Relaxed structures from a DFT study of interstitial O in amorphous InGaZnO4

They can include metastable forms and reference structures, such as a clean host or a free molecule. Learned potentials proposed many of the starting structures, and made any amorphous part.

A periodic cell (Ga24In24O97Zn24), relaxed in r2SCAN:
169
Lattice="12.9211 0 0 0 12.9211 0 0 0 12.9211" pbc="T T T"
O 10.718 6.836 0.01
Zn 11.938 5.245 0.123
O 3.586 12.314 0.071
Ga 8.893 6.837 0.196
O 9.081 11.489 0.214
O 8.331 3.666 0.311
In 3.711 4.7 0.484
O 2.851 6.763 0.476
Ga 10.004 0.072 0.607
O 5.957 7.882 0.638
Ga 4.118 8.181 0.803
O 1.227 11.217 0.827
O 5.813 4.868 1.139
O 11.384 9.713 1.073
O 6.449 1.461 1.153
O 3.486 2.517 1.281
In 7.382 9.722 1.298
O 0.56 2.579 1.422
O 9.636 1.646 1.466
In 12.105 7.839 1.527
Ga 12.494 11.062 1.516
Ga 7.938 2.423 1.647
O 12.888 5.886 1.629
O 11.51 12.648 1.606
O 3.671 9.702 1.686
O 8.145 6.525 1.888
In 11.502 2.683 2.032
Ga 6.232 6.475 2.023
In 2.889 11.567 2.041
Ga 2.021 3.164 2.322
Zn 1.683 6.54 2.332
Zn 4.876 1.502 2.351
O 2.823 4.866 2.399
O 4.501 7.252 2.591
O 0.936 8.445 2.639
O 10.779 4.377 2.941
O 6.075 9.954 2.909
O 8.736 9.92 2.953
O 3.537 0.259 3.064
Zn 9.435 5.711 3.105
O 10.748 7.33 3.196
O 8.113 2.922 3.371
O 12.622 10.985 3.38
O 4.95 2.872 3.698
Zn 12.242 5.383 3.702
In 4.193 9.141 3.687
In 11.35 12.602 3.844
O 11.632 1.774 3.947
Zn 3.907 5.909 3.913
O 6.23 5.918 3.94
Ga 9.806 8.724 3.895
O 9.255 0.226 4.005
Ga 0.877 9.702 3.99
O 2.557 10.601 4.039
O 1.894 2.772 4.095
O 1.031 6.044 4.215
Zn 9.665 2.205 4.336
In 6.626 3.882 4.349
Ga 7.21 9.741 4.314
O 8.174 8.214 4.763
Ga 3.556 2.999 4.882
O 8.69 5.328 4.963
O 5.439 12.375 5.018
O 3.298 7.608 5.064
In 3.059 12.681 5.06
O 1.006 0.222 5.203
O 6.302 0.65 5.189
Ga 7.44 6.655 5.205
Ga 7.973 12.757 5.191
O 10.624 9.535 5.332
In 0.252 2.406 5.37
O 3.871 4.727 5.441
O 5.476 9.317 5.413
O 12.045 4.31 5.503
Ga 1.52 7.226 5.465
O 0.547 8.796 5.624
O 7.75 10.949 5.626
O 11.29 12.36 5.903
O 3.646 1.608 6.097
O 9.561 2.728 6.183
O 6.413 3.5 6.337
In 10.126 4.732 6.469
Zn 4.705 7.809 6.477
In 9.791 11.084 6.499
In 5.489 11.049 6.727
Ga 0.013 12.605 6.673
O 6.53 6.867 6.801
O 3.456 11.598 6.816
In 11.729 8.558 6.899
O 1.599 3.548 6.976
O 10.522 6.856 7.021
O 8.634 12.897 6.961
In 5.701 1.71 7.066
Zn 0.087 4.893 7.092
O 1.285 6.444 7.18
O 0.049 1.435 7.297
In 3.036 5.069 7.284
Zn 6.695 5.006 7.466
Ga 9.081 1.677 7.553
O 0.386 11.14 7.677
Zn 2.353 1.92 7.761
O 3.959 6.821 7.95
Zn 2.209 10.725 7.891
O 8.619 5.102 8.088
O 10.641 10.079 8.074
O 5.801 12.696 8.093
O 11.529 4.304 8.221
O 5.668 9.732 8.291
Zn 6.672 8.113 8.389
Ga 9.417 6.742 8.535
O 7.53 2.008 8.552
O 4.332 2.07 8.583
Zn 12.039 2.376 8.64
Zn 1.682 7.698 8.735
O 10.317 1.482 8.87
O 12.724 8.375 8.933
O 2.817 9.234 8.871
O 8.441 8.235 9.004
O 2.135 0.51 9.123
Zn 7.363 0.091 9.217
O 5.997 4.866 9.215
O 3.131 4.421 9.303
In 4.205 0.149 9.521
Zn 9.355 9.825 9.545
In 12.329 10.431 9.464
Zn 7.939 3.783 9.615
Ga 4.433 9.515 9.687
In 4.434 6.242 9.926
O 8.908 11.824 9.91
O 10.44 6.384 9.978
O 11.937 12.496 9.987
Ga 11.236 4.651 10.051
Ga 10.254 0.229 10.179
In 4.842 3.338 10.157
O 5.518 8.038 10.247
Ga 0.802 0.016 10.299
O 12.758 3.137 10.292
O 2.253 6.667 10.408
In 1.437 4.593 10.497
O 1.134 11.107 10.5
O 4.129 11.182 10.494
O 9.686 3.749 10.582
O 10.837 9.568 10.84
In 11.778 7.616 10.94
O 12.572 5.562 11.147
O 6.542 12.878 11.053
O 4.376 1.542 11.248
O 6.749 3.162 11.22
O 4.798 4.996 11.632
Zn 7.881 11.591 11.643
O 9.925 1.014 11.843
Zn 6.761 8.04 11.756
O 0.974 0.872 11.899
O 7.658 6.173 11.9
Ga 1.975 7.591 11.979
O 3.327 8.908 11.976
In 2.377 10.748 12.042
Zn 5.205 11.69 12.125
Zn 6.24 1.512 12.155
Ga 9.692 2.904 12.193
O 2.139 3.644 12.193
Zn 0.176 2.622 12.275
O 0.319 8.201 12.321
Ga 6.759 4.645 12.42
O 6.533 10.386 12.41
In 2.813 1.449 12.587
Zn 10.094 9.844 12.622
O 8.532 8.644 12.747
O 11.348 3.385 12.91

A periodic cell (Ga24In24O97Zn24), relaxed in HSE06:
169
Lattice="12.9211 0 0 0 12.9211 0 0 0 12.9211" pbc="T T T"
O 10.703 6.847 0.009
Zn 11.926 5.264 0.114
O 3.574 12.304 0.066
Ga 8.882 6.848 0.203
O 9.122 11.508 0.193
O 8.324 3.641 0.295
In 3.701 4.705 0.475
O 2.854 6.765 0.479
Ga 10.032 0.085 0.6
O 5.945 7.881 0.648
Ga 4.11 8.178 0.822
O 1.233 11.213 0.842
O 5.795 4.873 1.116
O 11.405 9.71 1.057
O 6.455 1.466 1.155
O 3.473 2.499 1.279
In 7.357 9.704 1.31
O 0.552 2.59 1.429
O 9.652 1.648 1.471
In 12.084 7.841 1.538
Ga 12.499 11.058 1.524
Ga 7.95 2.415 1.647
O 12.867 5.9 1.629
O 11.522 12.644 1.607
O 3.67 9.688 1.714
O 8.133 6.504 1.883
In 11.504 2.699 2.033
Ga 6.226 6.458 2.025
In 2.892 11.549 2.044
Ga 2.021 3.158 2.319
Zn 1.661 6.537 2.323
Zn 4.873 1.499 2.353
O 2.814 4.859 2.382
O 4.512 7.244 2.607
O 0.905 8.445 2.645
O 10.781 4.375 2.941
O 6.066 9.948 2.918
O 8.719 9.906 2.945
O 3.559 0.22 3.068
Zn 9.43 5.706 3.114
O 10.727 7.337 3.187
O 8.109 2.934 3.365
O 12.612 10.989 3.385
O 4.938 2.862 3.709
Zn 12.239 5.387 3.708
In 4.191 9.138 3.7
In 11.349 12.618 3.826
O 11.642 1.777 3.939
Zn 3.891 5.896 3.913
O 6.243 5.878 3.936
Ga 9.782 8.717 3.896
O 9.265 0.236 4.011
Ga 0.865 9.703 3.989
O 2.544 10.587 4.032
O 1.894 2.771 4.093
O 1.033 6.051 4.214
Zn 9.668 2.216 4.341
Ga 7.2 9.741 4.318
In 6.613 3.852 4.355
O 8.145 8.201 4.738
Ga 3.547 2.997 4.894
O 8.71 5.339 4.981
O 5.473 12.4 5.044
O 3.292 7.611 5.062
In 3.062 12.688 5.053
O 1.028 0.237 5.218
O 6.326 0.639 5.23
Ga 7.436 6.639 5.199
Ga 7.993 12.749 5.195
O 10.601 9.5 5.343
In 0.253 2.406 5.365
O 5.468 9.331 5.416
O 12.04 4.303 5.503
O 3.852 4.722 5.451
Ga 1.517 7.23 5.463
O 0.531 8.791 5.623
O 7.775 10.944 5.613
O 11.313 12.322 5.868
O 3.656 1.604 6.101
O 9.558 2.729 6.192
O 6.402 3.498 6.338
In 10.127 4.727 6.479
Zn 4.701 7.802 6.472
In 9.811 11.074 6.482
In 5.48 11.056 6.725
Ga 0.012 12.617 6.663
O 6.528 6.867 6.791
O 3.458 11.578 6.771
In 11.72 8.549 6.901
O 1.605 3.543 6.973
O 10.537 6.845 7.034
O 8.671 12.88 6.951
In 5.705 1.712 7.079
Zn 0.09 4.885 7.081
O 1.288 6.443 7.173
O 0.015 1.446 7.274
In 3.024 5.072 7.289
Zn 6.696 5.007 7.47
Ga 9.095 1.657 7.551
O 0.396 11.177 7.696
Zn 2.372 1.923 7.763
O 3.955 6.81 7.949
Zn 2.21 10.722 7.857
O 8.62 5.104 8.094
O 10.656 10.088 8.061
O 5.786 12.697 8.101
O 11.531 4.312 8.22
O 5.676 9.734 8.274
Zn 6.691 8.123 8.377
O 7.542 1.992 8.54
Ga 9.428 6.736 8.539
O 4.347 2.072 8.594
Zn 12.033 2.385 8.639
Zn 1.683 7.702 8.739
O 2.827 9.24 8.848
O 10.318 1.477 8.878
O 12.726 8.39 8.924
O 8.459 8.235 8.988
O 2.146 0.511 9.126
Zn 7.353 0.086 9.228
O 5.972 4.87 9.208
O 3.11 4.42 9.301
In 4.207 0.163 9.536
Zn 9.376 9.83 9.535
In 12.337 10.435 9.459
Zn 7.951 3.768 9.613
Ga 4.439 9.526 9.659
In 4.43 6.247 9.918
O 8.908 11.832 9.922
Ga 11.248 4.657 10.049
O 10.457 6.39 9.975
O 11.945 12.493 9.992
Ga 10.262 0.223 10.185
In 4.829 3.354 10.156
O 5.503 8.047 10.244
Ga 0.811 0.009 10.296
O 12.771 3.153 10.286
O 2.26 6.673 10.413
In 1.442 4.6 10.514
O 1.126 11.105 10.52
O 4.134 11.185 10.478
O 9.7 3.756 10.583
O 10.847 9.564 10.834
In 11.781 7.621 10.938
O 12.578 5.566 11.142
O 6.536 12.888 11.066
O 4.368 1.556 11.248
O 6.734 3.179 11.209
O 4.775 5.002 11.62
Zn 7.881 11.618 11.67
O 9.948 1.028 11.842
Zn 6.741 8.03 11.766
O 0.992 0.882 11.884
O 7.65 6.177 11.91
Ga 1.978 7.594 11.984
O 3.306 8.923 12.011
In 2.365 10.752 12.051
Zn 5.199 11.682 12.115
Zn 6.239 1.533 12.154
Ga 9.706 2.911 12.19
O 2.14 3.652 12.2
Zn 0.179 2.624 12.273
O 0.317 8.181 12.309
Ga 6.758 4.646 12.417
O 6.541 10.408 12.444
In 2.818 1.444 12.584
Zn 10.094 9.841 12.625
O 8.518 8.65 12.763
O 11.352 3.395 12.913

A periodic cell (Ga24In24O97Zn24, charge -1, net moment 1 μB), relaxed in r2SCAN:
169
Lattice="12.9211 0 0 0 12.9211 0 0 0 12.9211" pbc="T T T"
Zn 11.93 5.237 0.065
O 3.568 12.35 0.133
Ga 8.872 6.86 0.24
O 8.603 8.704 0.171
O 9.012 11.495 0.174
O 8.338 3.693 0.298
In 3.709 4.735 0.49
O 2.835 6.783 0.5
O 5.85 7.742 0.532
Ga 9.942 0.096 0.559
Ga 4.099 8.213 0.805
O 1.222 11.198 0.904
O 11.396 9.714 1.028
O 5.798 4.832 1.114
O 6.441 1.484 1.173
O 3.465 2.491 1.363
O 9.594 1.624 1.511
O 0.523 2.608 1.47
In 12.097 7.83 1.468
In 7.712 10.1 1.477
Ga 12.465 11.067 1.537
Ga 7.923 2.466 1.635
O 12.905 5.885 1.566
O 11.417 12.612 1.595
O 3.769 9.741 1.733
O 8.114 6.434 1.884
In 11.451 2.678 2.045
Ga 6.206 6.474 1.963
In 2.901 11.562 2.071
Ga 1.996 3.213 2.34
Zn 1.692 6.553 2.331
Zn 4.892 1.498 2.388
O 2.837 4.882 2.42
O 4.501 7.304 2.623
O 0.914 8.456 2.607
O 10.809 4.422 2.904
O 6.229 10.062 2.929
Zn 9.414 5.696 3.099
O 3.751 0.114 3.179
O 10.759 7.339 3.168
O 8.966 10.156 3.184
O 8.104 2.961 3.357
O 12.516 10.951 3.401
Zn 12.25 5.436 3.67
In 4.232 9.17 3.72
O 4.958 2.79 3.794
In 11.121 12.513 3.806
O 11.519 1.701 3.93
O 6.18 5.847 3.857
Zn 3.999 5.976 3.992
Ga 9.874 8.724 3.957
Ga 0.833 9.7 3.97
O 2.502 10.604 4.036
O 9.054 0.2 4.057
O 1.866 2.747 4.102
O 1.028 6.094 4.211
Zn 9.565 2.123 4.346
In 6.617 3.86 4.387
Ga 7.243 9.742 4.405
O 8.148 8.144 4.563
Ga 3.52 2.998 4.913
O 8.653 5.318 4.931
Ga 7.365 6.635 5.123
In 2.936 12.705 5.061
O 0.92 0.215 5.17
O 3.365 7.66 5.156
In 0.177 2.369 5.331
Ga 7.838 12.724 5.32
O 5.511 9.446 5.383
O 6.071 0.121 5.548
O 12.042 4.284 5.472
O 3.837 4.724 5.458
Ga 1.575 7.261 5.464
O 10.598 9.448 5.475
O 0.566 8.813 5.618
O 7.753 10.868 5.794
O 11.21 12.297 5.864
O 3.565 1.589 6.113
O 9.525 2.701 6.173
O 6.391 3.429 6.362
In 10.117 4.688 6.381
O 6.406 6.775 6.64
In 9.758 11.037 6.599
Ga 12.836 12.613 6.643
Zn 4.814 7.971 6.693
In 5.581 11.157 6.734
O 3.53 11.614 6.715
O 10.664 6.765 6.922
In 5.674 1.601 7.034
O 1.576 3.565 7.012
In 11.797 8.547 6.959
O 8.647 12.893 7.027
Zn 0.066 4.906 7.057
O 12.837 1.446 7.239
O 1.248 6.459 7.156
In 3.017 5.102 7.299
Zn 6.637 5.028 7.413
Ga 9.06 1.687 7.582
O 0.393 11.162 7.628
Zn 2.359 1.973 7.805
Zn 2.229 10.772 7.768
O 8.627 5.099 7.99
O 3.833 6.883 8.028
O 5.346 9.578 8.13
O 10.709 10.122 8.163
O 11.547 4.305 8.258
Ga 9.346 6.8 8.252
O 8.488 8.391 8.276
O 5.786 12.609 8.291
O 4.355 2.05 8.58
O 7.495 2.013 8.567
Zn 12.067 2.41 8.691
Zn 1.714 7.661 8.735
O 10.285 1.645 8.921
O 2.615 9.343 8.944
O 12.741 8.388 8.955
Zn 6.789 8.636 8.987
O 2.134 0.521 9.098
O 6.012 4.873 9.2
Zn 7.364 0.152 9.324
O 3.138 4.411 9.307
Zn 9.378 9.705 9.537
In 12.386 10.517 9.482
In 4.166 0.152 9.579
Zn 7.847 3.801 9.567
Ga 4.254 9.525 9.708
O 10.267 6.609 9.837
Ga 10.941 4.879 9.902
In 4.441 6.261 9.943
O 8.932 11.984 9.929
O 11.941 12.621 9.929
In 4.844 3.341 10.141
Ga 10.255 0.327 10.173
Ga 0.764 0.246 10.321
O 0.255 2.683 10.258
O 5.36 8.119 10.345
O 2.188 6.616 10.44
In 1.4 4.489 10.469
O 7.716 9.586 10.537
O 1.084 11.279 10.544
O 9.58 3.857 10.571
O 4.123 11.186 10.571
O 10.89 9.583 10.837
In 11.773 7.618 10.865
O 12.42 5.413 10.968
O 6.734 3.179 11.232
O 6.571 12.832 11.183
O 4.383 1.549 11.268
Zn 7.8 11.313 11.469
O 4.792 5.003 11.615
O 9.942 1.093 11.855
O 7.664 6.25 11.896
Zn 6.82 8.312 11.873
Ga 1.951 7.579 11.991
O 3.204 8.971 12.03
O 1.007 0.778 12.066
In 2.317 10.848 12.051
Zn 6.271 1.528 12.173
Ga 9.686 2.968 12.161
O 2.143 3.677 12.243
Zn 5.19 11.744 12.215
Zn 0.186 2.556 12.325
O 0.259 8.089 12.312
Ga 6.751 4.715 12.388
In 2.834 1.487 12.626
Zn 10.112 9.832 12.57
O 6.477 10.459 12.704
O 11.357 3.369 12.882
O 10.695 6.805 12.861

A periodic cell (Ga24In24O97Zn24, charge -1, net moment 1 μB), relaxed in HSE06:
169
Lattice="12.9211 0 0 0 12.9211 0 0 0 12.9211" pbc="T T T"
Zn 11.916 5.255 0.064
O 3.587 12.32 0.114
Ga 8.859 6.863 0.246
O 8.598 8.703 0.177
O 9.021 11.503 0.21
O 8.328 3.665 0.283
In 3.699 4.738 0.48
O 2.825 6.777 0.506
O 5.823 7.712 0.548
Ga 9.962 0.1 0.574
Ga 4.084 8.197 0.829
O 1.237 11.222 0.915
O 11.431 9.719 1.021
O 5.779 4.824 1.099
O 6.45 1.479 1.171
O 3.449 2.447 1.359
O 9.609 1.632 1.509
O 0.515 2.603 1.46
In 12.087 7.833 1.482
In 7.7 10.088 1.462
Ga 12.484 11.071 1.55
Ga 7.93 2.457 1.636
O 12.882 5.896 1.578
O 11.43 12.61 1.602
O 3.76 9.718 1.759
O 8.102 6.412 1.88
In 11.459 2.698 2.042
Ga 6.196 6.45 1.967
In 2.925 11.547 2.068
Ga 1.996 3.188 2.326
Zn 1.673 6.536 2.33
Zn 4.893 1.491 2.389
O 2.825 4.858 2.396
O 4.503 7.293 2.647
O 0.89 8.457 2.618
O 10.809 4.418 2.911
O 6.23 10.078 2.904
Zn 9.414 5.695 3.106
O 3.762 0.088 3.18
O 10.742 7.348 3.163
O 8.945 10.137 3.167
O 8.092 2.957 3.358
O 12.522 10.966 3.407
Zn 12.248 5.442 3.682
In 4.227 9.166 3.731
O 4.944 2.791 3.793
In 11.153 12.547 3.802
O 11.537 1.721 3.924
O 6.188 5.82 3.862
Zn 3.993 5.969 4.005
Ga 9.849 8.72 3.953
Ga 0.827 9.703 3.972
O 2.496 10.597 4.029
O 9.086 0.214 4.066
O 1.859 2.751 4.097
O 1.036 6.101 4.218
Zn 9.578 2.146 4.354
In 6.603 3.84 4.385
Ga 7.242 9.755 4.379
O 8.122 8.144 4.546
Ga 3.509 2.998 4.914
O 8.673 5.333 4.947
In 2.934 12.714 5.048
Ga 7.369 6.628 5.117
O 0.936 0.235 5.182
O 3.359 7.671 5.164
In 0.178 2.385 5.331
Ga 7.865 12.727 5.317
O 5.512 9.471 5.361
O 12.031 4.292 5.484
O 3.819 4.718 5.467
Ga 1.571 7.269 5.47
O 10.579 9.43 5.47
O 6.107 0.138 5.562
O 0.553 8.813 5.626
O 7.767 10.875 5.771
O 11.238 12.276 5.841
O 3.576 1.588 6.106
O 9.526 2.717 6.186
O 6.384 3.434 6.356
In 10.112 4.702 6.409
O 6.424 6.789 6.639
In 9.779 11.039 6.57
Ga 12.841 12.631 6.641
Zn 4.814 7.966 6.678
In 5.585 11.171 6.71
O 3.541 11.605 6.67
In 5.686 1.609 7.034
O 1.583 3.562 7.009
O 10.642 6.783 6.954
In 11.774 8.546 6.956
O 8.687 12.886 7.012
Zn 0.069 4.9 7.061
O 12.812 1.463 7.219
O 1.253 6.457 7.157
In 3.007 5.102 7.304
Zn 6.64 5.036 7.416
Ga 9.086 1.675 7.581
O 0.411 11.204 7.647
Zn 2.232 10.747 7.702
Zn 2.387 1.978 7.806
O 8.623 5.119 8.01
O 3.85 6.857 8.021
O 5.357 9.587 8.101
O 10.719 10.131 8.136
O 11.543 4.321 8.263
Ga 9.351 6.807 8.303
O 5.779 12.609 8.279
O 8.505 8.404 8.409
O 7.518 2 8.554
O 4.374 2.052 8.577
Zn 12.082 2.423 8.695
Zn 1.692 7.658 8.745
O 10.305 1.633 8.922
O 2.626 9.328 8.884
O 12.725 8.394 8.953
Zn 6.758 8.606 8.968
O 2.149 0.528 9.114
O 5.998 4.869 9.196
Zn 7.365 0.14 9.313
O 3.124 4.409 9.307
In 12.385 10.504 9.463
In 4.18 0.163 9.576
Zn 7.856 3.792 9.569
Zn 9.378 9.8 9.561
Ga 4.251 9.532 9.656
Ga 10.97 4.868 9.924
In 4.433 6.254 9.933
O 10.285 6.59 9.866
O 8.958 11.982 9.91
O 11.96 12.603 9.934
In 4.835 3.35 10.137
Ga 10.281 0.321 10.171
Ga 0.793 0.169 10.318
O 0.228 2.772 10.27
O 5.33 8.118 10.321
O 2.192 6.626 10.446
In 1.412 4.511 10.496
O 4.106 11.18 10.529
O 9.6 3.844 10.574
O 7.651 9.605 10.575
O 1.078 11.226 10.566
O 10.885 9.593 10.84
In 11.763 7.63 10.873
O 12.432 5.439 10.985
O 6.716 3.191 11.224
O 6.559 12.846 11.167
O 4.373 1.558 11.255
Zn 7.851 11.393 11.51
O 4.775 5.008 11.605
O 9.956 1.077 11.857
O 7.65 6.25 11.908
Zn 6.772 8.291 11.889
O 1.029 0.786 12.026
Ga 1.945 7.58 12.001
O 3.185 8.97 12.065
In 2.32 10.837 12.068
Zn 5.2 11.707 12.145
Zn 6.261 1.538 12.168
Ga 9.695 2.958 12.164
O 2.159 3.677 12.248
Zn 0.188 2.556 12.308
O 0.25 8.071 12.309
Ga 6.74 4.712 12.385
In 2.843 1.468 12.614
Zn 10.119 9.822 12.594
O 6.484 10.405 12.649
O 11.355 3.377 12.887
O 10.679 6.819 12.876

A periodic cell (Ga24In24O97Zn24, charge -2), relaxed in r2SCAN:
169
Lattice="12.9211 0 0 0 12.9211 0 0 0 12.9211" pbc="T T T"
Zn 11.91 5.261 0.051
O 3.543 12.364 0.137
Ga 8.83 6.882 0.199
O 8.572 8.727 0.195
O 9.024 11.52 0.175
O 8.338 3.647 0.302
Ga 9.978 0.1 0.547
In 3.708 4.734 0.495
O 2.816 6.771 0.517
O 5.818 7.671 0.469
Ga 4.099 8.202 0.808
O 1.22 11.186 0.905
O 11.378 9.719 1.02
O 5.798 4.797 1.118
O 6.438 1.452 1.17
O 3.459 2.492 1.37
O 9.611 1.608 1.522
O 0.527 2.603 1.477
In 12.074 7.833 1.461
In 7.702 10.171 1.504
Ga 12.463 11.054 1.535
Ga 7.927 2.423 1.634
O 12.878 5.882 1.574
O 11.442 12.614 1.597
O 3.755 9.72 1.75
O 8.106 6.434 1.865
Ga 6.204 6.459 1.937
In 11.456 2.682 2.049
In 2.901 11.548 2.072
Zn 1.673 6.548 2.329
Zn 4.887 1.491 2.385
Ga 1.997 3.215 2.351
O 2.836 4.883 2.431
O 4.521 7.301 2.619
O 0.894 8.452 2.602
O 10.79 4.409 2.927
O 6.217 10.064 2.972
Zn 9.405 5.702 3.076
O 3.744 0.108 3.175
O 10.749 7.338 3.169
O 8.961 10.164 3.204
O 8.089 2.919 3.358
O 12.509 10.937 3.4
Zn 12.237 5.438 3.669
In 4.246 9.166 3.729
O 4.951 2.778 3.797
O 6.181 5.824 3.837
In 11.124 12.502 3.808
O 11.526 1.692 3.931
O 9.059 0.189 4.046
Zn 4.011 5.973 3.992
Ga 9.869 8.724 3.961
Ga 0.83 9.69 3.969
O 2.496 10.598 4.037
O 1.872 2.738 4.11
O 1.016 6.092 4.21
Zn 9.572 2.114 4.339
In 6.616 3.845 4.38
Ga 7.238 9.725 4.43
O 8.147 8.13 4.565
Ga 3.522 2.992 4.928
O 8.654 5.304 4.914
Ga 7.359 6.615 5.107
O 3.363 7.649 5.148
In 2.935 12.7 5.058
O 0.916 0.203 5.164
In 0.183 2.357 5.334
Ga 7.841 12.718 5.31
O 5.51 9.425 5.408
O 6.074 0.117 5.535
O 12.06 4.268 5.471
O 3.835 4.721 5.462
Ga 1.576 7.255 5.463
O 10.595 9.45 5.475
O 0.564 8.805 5.619
O 7.752 10.867 5.806
O 11.21 12.29 5.87
O 3.569 1.578 6.122
O 9.534 2.701 6.16
O 6.387 3.414 6.355
In 10.129 4.686 6.369
O 6.374 6.728 6.604
In 9.752 11.032 6.618
Ga 12.836 12.607 6.645
Zn 4.829 7.97 6.713
In 5.587 11.151 6.736
O 3.536 11.597 6.695
O 10.684 6.747 6.899
In 5.682 1.587 7.039
O 1.598 3.556 7.026
In 11.79 8.541 6.962
O 8.655 12.908 7.006
Zn 0.083 4.901 7.052
O 12.864 1.439 7.244
O 1.262 6.454 7.157
In 3.033 5.105 7.311
Zn 6.651 5.01 7.412
Ga 9.067 1.697 7.578
O 0.406 11.167 7.636
Zn 2.383 1.962 7.832
Zn 2.242 10.786 7.776
O 8.638 5.09 7.976
O 3.836 6.89 8.045
O 5.356 9.578 8.129
O 11.561 4.309 8.248
Ga 9.338 6.81 8.219
O 8.489 8.383 8.204
O 10.716 10.11 8.162
O 5.794 12.61 8.278
O 4.375 2.044 8.595
O 7.504 2.022 8.56
Zn 12.094 2.42 8.687
Zn 1.722 7.666 8.738
O 10.305 1.678 8.904
O 2.616 9.352 8.945
O 12.748 8.384 8.953
Zn 6.825 8.661 9.016
O 2.177 0.505 9.133
O 6.019 4.878 9.2
Zn 7.386 0.142 9.307
O 3.145 4.42 9.314
Zn 9.353 9.707 9.549
In 12.372 10.514 9.479
In 4.235 0.161 9.644
Zn 7.853 3.811 9.575
Ga 4.265 9.535 9.691
O 10.272 6.614 9.804
Ga 10.943 4.888 9.884
O 8.959 12.042 9.887
O 11.963 12.641 9.886
In 4.471 6.281 9.962
In 4.845 3.354 10.146
Ga 10.278 0.352 10.15
Ga 0.784 0.215 10.322
O 0.263 2.729 10.255
O 2.187 6.624 10.448
O 5.343 8.145 10.361
In 1.407 4.517 10.476
O 7.692 9.629 10.516
O 9.593 3.857 10.566
O 4.109 11.175 10.59
O 1.06 11.257 10.572
O 10.897 9.59 10.842
In 11.756 7.626 10.862
O 12.409 5.43 10.968
O 6.484 12.842 11.127
O 6.734 3.167 11.229
O 4.354 1.596 11.298
Zn 7.789 11.349 11.471
O 4.785 4.998 11.619
O 9.994 1.106 11.85
O 7.701 6.17 11.868
Zn 6.753 8.564 11.931
Ga 1.938 7.572 12.007
O 0.979 0.792 12.058
O 3.186 8.958 12.06
In 2.326 10.838 12.053
Zn 6.252 1.518 12.168
Ga 9.696 2.972 12.156
Zn 0.176 2.579 12.31
O 2.12 3.696 12.261
O 0.244 8.073 12.321
Zn 5.187 11.73 12.259
Ga 6.761 4.693 12.395
In 2.802 1.493 12.641
Zn 10.077 9.838 12.56
O 6.439 10.485 12.812
O 11.358 3.386 12.892
O 10.671 6.827 12.855
